Relaxed surfaces of La5AsS4 (C2/m)

Miller indices refer to the conventional cell with roughly a = 13.9 Å, b = 4.2 Å, c = 10.3 Å, beta = 119.5°. A slab's termination, or an adsorbate's site, needn't be the most stable one. Unless it was free, the lattice is the bulk crystal's, which may come from another functional.

A (31-2) slab (4 As, 20 La and 16 S atoms), relaxed in r2SCAN+rVV10:
40
Lattice="9.3791 0 0 -0.002 9.3729 0 0 0 24.596" pbc="T T F"
As 4.69 4.679 7.687
S 2.777 0.926 7.802
S 8.41 2.783 7.773
S 0.934 6.584 7.802
S 6.569 8.416 7.81
La 1.851 3.742 7.908
La 5.609 1.843 8.005
La 7.503 5.62 8.003
La 3.748 7.502 8.014
La 9.354 9.365 8.044
S 9.339 0.006 10.84
La 2.785 0.89 10.841
S 5.576 1.85 10.823
La 8.381 2.795 10.816
As 1.856 3.736 10.782
La 4.706 4.68 10.837
S 7.508 5.632 10.821
La 0.921 6.585 10.842
S 3.749 7.469 10.832
La 6.544 8.431 10.835
S 2.758 0.907 13.775
La 5.56 1.859 13.759
As 8.41 2.803 13.814
La 1.884 3.744 13.78
S 4.69 4.689 13.773
La 7.481 5.649 13.755
S 0.927 6.533 13.756
La 3.72 7.481 13.761
S 6.515 8.443 13.764
La 9.342 9.327 13.754
La 2.763 0.919 16.593
La 4.657 4.696 16.591
La 0.91 6.546 16.552
La 6.516 8.41 16.582
La 8.415 2.797 16.688
S 1.856 3.756 16.823
S 7.489 5.614 16.794
S 3.695 7.496 16.786
S 9.33 9.328 16.794
As 5.576 1.86 16.909

A (101) slab (4 As, 20 La and 16 S atoms), relaxed in r2SCAN+rVV10:
40
Lattice="4.2067 0 0 0 20.9057 0 0 0 24.5782" pbc="T T F"
S 2.103 6.27 7.737
As 2.103 18.827 7.725
S 2.103 2.173 7.812
S 2.103 10.397 7.778
S 2.103 14.561 7.777
La 0 12.485 7.939
La 0 0.047 7.977
La 0 4.228 8.036
La 0 8.31 8.02
La 0 16.707 7.96
S 0 0.01 10.802
La 2.103 2.088 10.843
S 0 4.153 10.835
La 2.103 6.24 10.782
S 0 8.312 10.826
La 2.103 10.384 10.835
As 0 12.535 10.792
La 2.103 14.679 10.835
S 0 16.766 10.794
La 2.103 18.836 10.836
La 0 4.119 13.743
La 0 8.415 13.744
S 2.103 14.645 13.743
La 0 16.71 13.735
La 0 20.868 13.743
S 2.103 2.032 13.784
As 2.103 6.263 13.786
S 2.103 10.486 13.752
La 0 12.559 13.796
S 2.103 18.788 13.776
La 2.103 14.57 16.542
La 2.103 2.091 16.618
La 2.103 6.313 16.639
La 2.103 10.488 16.558
La 2.103 18.751 16.601
S 0 4.237 16.802
S 0 8.401 16.801
S 0 12.528 16.841
S 0 16.625 16.767
As 0 20.877 16.853

A (51-3) slab (10 As, 50 La and 40 S atoms), relaxed in r2SCAN+rVV10:
100
Lattice="12.5997 0 0 1.4015 18.6933 0 0 0 26.7085" pbc="T T F"
S 11.718 2.925 8.026
La 12.32 0.19 8.118
S 12.4 12.357 8.13
La 10.975 5.719 8.306
La 11.831 15.075 8.265
S 11.101 17.987 8.42
S 10.345 8.558 8.484
As 8.274 5.023 8.813
La 9.834 11.448 8.777
As 9.05 14.381 8.801
La 9.056 2.124 8.94
La 7.655 7.911 9.338
S 6.978 10.787 9.333
La 8.42 17.27 9.328
S 6.25 1.426 9.391
La 6.337 13.636 9.75
La 5.588 4.265 9.82
S 4.882 7.164 9.767
S 5.655 16.51 9.788
La 3.583 0.671 10.229
S 2.797 3.519 10.203
La 4.279 10.013 10.233
S 3.567 12.874 10.232
La 2.897 15.781 10.469
La 2.196 6.418 10.558
S 1.491 9.267 10.647
S 2.168 18.642 10.678
La 13.373 12.135 10.82
La 12.607 2.794 10.908
As 11.903 5.706 11.023
As 12.62 15.051 11.048
La 11.268 8.604 11.324
La 11.952 17.975 11.366
S 10.532 11.456 11.513
S 9.774 2.13 11.648
La 9.809 14.31 11.836
La 9.067 4.978 11.862
S 8.47 7.866 12.02
S 9.152 17.208 12.041
La 7.001 1.372 12.336
La 7.744 10.705 12.261
S 7.011 13.572 12.481
S 6.284 4.22 12.554
La 5.68 7.121 12.719
La 6.356 16.464 12.727
S 4.965 9.971 12.95
S 4.232 0.614 12.994
La 3.498 3.458 13.138
La 4.236 12.821 13.189
As 2.829 6.382 13.354
As 3.529 15.728 13.354
La 2.823 18.636 13.519
La 2.159 9.306 13.57
S 1.425 12.15 13.715
S 0.692 2.793 13.759
La 12.576 5.643 13.99
La 13.302 14.993 13.981
S 11.972 8.543 14.154
S 12.647 17.885 14.227
La 10.512 2.058 14.447
La 11.256 11.391 14.373
S 9.787 4.898 14.688
S 10.506 14.249 14.667
La 9.19 7.786 14.847
La 9.85 17.147 14.872
S 8.483 10.634 15.06
S 7.725 1.308 15.196
La 7.706 13.482 15.342
La 6.989 4.16 15.385
As 6.354 7.058 15.686
As 7.038 16.406 15.66
La 5.649 9.97 15.8
La 4.884 0.629 15.889
S 4.89 12.815 16.03
S 4.166 3.497 16.062
La 3.461 6.346 16.15
La 4.162 15.675 16.239
La 1.378 2.751 16.475
S 2.86 9.244 16.505
La 2.074 12.092 16.479
S 3.491 18.583 16.476
S 0.775 5.6 16.941
La 12.668 8.498 16.888
S 1.404 14.947 16.921
La 13.321 17.821 16.959
S 12.007 11.338 17.317
S 11.279 1.977 17.376
La 10.602 4.853 17.371
La 11.238 14.187 17.381
La 9.2 10.64 17.769
La 8.423 1.316 17.931
As 9.983 7.74 17.896
As 10.608 17.076 17.907
S 7.911 4.206 18.224
S 8.557 13.47 18.289
La 7.282 7.045 18.403
La 7.827 16.382 18.443
S 5.857 0.407 18.579
La 5.937 12.574 18.59
S 6.538 9.838 18.683

A (31-3) slab (4 As, 20 La and 16 S atoms), relaxed in r2SCAN+rVV10 with the first 16 atoms held:
40
Lattice="9.3791 0 0 2.8281 10.7352 0 0 0 25.7499" pbc="T T F"
La 2.786 0.054 10.901
S 5.586 0.965 11.152
La 8.398 1.878 11.417
As 1.858 2.777 11.704
La 4.698 3.676 11.99
S 7.51 4.589 12.256
La 10.31 5.501 12.507
S 3.752 6.368 12.752
La 6.547 7.281 12.998
S 9.342 8.194 13.245
La 2.784 9.062 13.49
S 5.584 9.973 13.741
La 5.568 0.151 14.006
As 8.407 1.05 14.293
La 1.868 1.949 14.579
S 4.68 2.862 14.845
La 0.065 0.245 8.107
S 2.772 1.018 8.087
La 5.552 1.82 8.476
S 8.4 2.788 8.499
La 1.842 3.662 8.961
As 4.717 4.548 8.976
La 7.525 5.391 9.539
S 10.316 6.357 9.605
La 3.765 7.153 10.058
S 6.576 8.09 10.113
La 9.357 8.959 10.472
S 2.803 9.894 10.662
La 7.509 3.8 15.131
S 10.339 4.657 15.383
La 3.729 5.627 15.418
S 6.533 6.441 15.885
La 9.345 7.342 15.934
S 2.765 8.219 16.401
La 5.586 9.105 16.415
As 8.41 9.956 17.005
La 8.444 0.268 17.091
S 1.897 0.955 17.393
La 4.655 1.855 17.506
S 7.25 2.727 17.803

A (51-3) slab (5 As, 25 La and 20 S atoms), relaxed in r2SCAN+rVV10 with the first 18 atoms held:
50
Lattice="9.3729 0 0 -0.942 12.5644 0 0 0 26.4524" pbc="T T F"
La -0.04 10.552 11.341
S 6.54 9.62 11.602
La 3.742 8.704 11.837
S 0.904 7.829 11.991
La 7.485 6.901 12.247
S 4.692 5.972 12.503
La 1.855 5.097 12.658
S 8.43 4.181 12.892
La 5.637 3.249 13.154
As 2.797 2.344 13.354
La -0.042 1.438 13.554
S 6.538 0.506 13.816
La 2.798 12.155 14.051
S -0.04 11.279 14.205
La 6.541 10.351 14.461
S 3.748 9.423 14.717
La 0.911 8.547 14.871
S 7.486 7.631 15.106
S 5.636 11.53 8.068
La 8.317 12.309 8.117
La 2.879 10.689 8.319
S 0.029 9.754 8.389
As 3.74 7.957 8.809
La 6.596 8.903 8.895
S 7.488 6.133 9.321
La 0.915 7.11 9.274
S 1.87 4.396 9.741
La 4.692 5.292 9.761
S 5.657 2.56 10.213
La 8.441 3.515 10.161
La 2.825 1.709 10.475
S 0.012 0.77 10.695
La 5.653 12.396 10.948
As 2.809 11.464 11.099
La 4.706 6.669 15.345
As 1.864 5.788 15.644
La 8.383 4.85 15.835
S 5.579 3.919 16.062
La 2.801 2.983 16.158
La 6.533 1.2 16.521
S -0.046 2.136 16.489
La -0.035 11.987 16.937
S 3.734 0.366 16.997
La 3.753 10.216 17.401
S 6.559 11.118 17.38
La 7.437 8.315 17.867
As 0.911 9.353 17.907
S 4.628 7.576 18.184
La 1.838 6.699 18.388
S 8.573 5.835 18.535

A (201) slab (3 As, 15 La and 12 S atoms), relaxed in r2SCAN+rVV10 with the first 12 atoms held:
30
Lattice="4.2067 0 0 2.1033 14.9289 0 0 0 27.6904" pbc="T T F"
S 2.103 12.633 11.568
La 4.207 10.578 11.971
As 2.103 8.492 12.396
La 4.207 6.406 12.821
S 2.103 4.351 13.224
La 4.207 2.314 13.625
S 2.103 0.278 14.074
La 2.103 13.176 14.472
S 4.207 11.145 14.869
La 2.103 9.109 15.319
S 4.207 7.072 15.719
La 2.103 5.017 16.122
La 4.207 1.118 7.988
As 4.207 14.016 8.133
La 2.103 11.985 8.812
S 4.207 9.879 9.011
La 2.103 7.9 9.582
S 4.207 5.864 9.859
La 2.103 3.847 10.368
S 4.207 1.793 10.738
La 4.207 14.69 11.15
As 4.207 2.896 16.582
La 2.103 0.788 17.11
S 2.103 13.631 17.4
La 4.207 11.605 17.647
S 2.103 9.688 18.313
La 4.207 7.665 18.449
S 2.103 5.692 19.085
La 4.207 3.566 19.409
S 2.103 1.791 19.774

A (31-3) slab (8 As, 40 La and 32 S atoms), relaxed in r2SCAN+rVV10:
80
Lattice="11.1015 0 0 -4.7787 18.1393 0 0 0 25.9967" pbc="T T F"
S -3.057 15.673 8.104
La -4.525 18.082 8.098
S -0.601 6.472 8.172
La 0.805 4.118 8.445
S 2.461 1.612 8.519
La -1.471 13.249 8.51
S 0.07 10.812 8.603
La 1.499 8.224 8.869
As 3.198 5.678 8.985
As 0.86 14.759 9.005
La -0.765 17.28 8.971
La 4.737 3.173 9.528
S 3.967 9.763 9.563
La 2.38 12.248 9.609
S 6.372 0.714 9.656
La 5.503 7.274 10.028
S 7.092 4.769 10.092
S 4.735 13.85 10.121
La 3.13 16.334 10.066
La 8.678 2.295 10.442
S 7.853 8.923 10.621
La 6.204 11.348 10.595
S 5.52 17.944 10.658
La -1.687 6.424 10.83
La -4.037 15.431 10.928
S -0.045 3.945 11.136
S -2.437 12.961 11.135
La 1.535 1.424 11.423
La -0.866 10.485 11.421
As 0.766 7.986 11.66
As -1.612 17.039 11.703
La 2.361 5.468 12.007
La -0.017 14.51 12.018
S 3.97 2.987 12.233
S 1.544 12.023 12.304
La 3.19 9.591 12.497
La 5.545 0.506 12.553
S 4.717 7.062 12.699
S 2.327 16.136 12.79
La 6.336 4.621 12.996
La 3.913 13.636 13.001
S 7.923 2.12 13.206
S 5.533 11.195 13.298
La 4.704 17.751 13.444
La 7.059 8.666 13.499
S 8.705 6.233 13.693
S 6.279 15.27 13.763
La -0.835 3.747 13.979
La -3.213 12.788 13.989
As 0.76 1.218 14.294
As -1.618 10.27 14.336
La 0.013 7.772 14.575
La -2.387 16.833 14.573
S 1.585 5.296 14.862
S -0.807 14.312 14.861
La 3.185 2.825 15.069
La 0.835 11.832 15.167
S 4.73 0.313 15.338
La 4.045 6.909 15.401
S 2.397 9.333 15.376
La 1.572 15.962 15.554
La 7.119 1.923 15.931
S 5.514 4.407 15.875
S 3.157 13.488 15.905
La 4.746 10.983 15.969
S 3.877 17.543 16.341
La 7.87 6.008 16.388
S 6.283 8.494 16.433
La 5.513 15.084 16.468
La -0.087 0.977 17.026
As 9.39 3.498 16.992
As 7.051 12.579 17.012
La -2.351 10.033 17.128
S -0.922 7.445 17.393
La 0.619 5.008 17.487
S -3.313 16.645 17.478
La -1.657 14.138 17.552
S -0.251 11.784 17.825
La 3.673 0.175 17.899
S 2.205 2.584 17.892
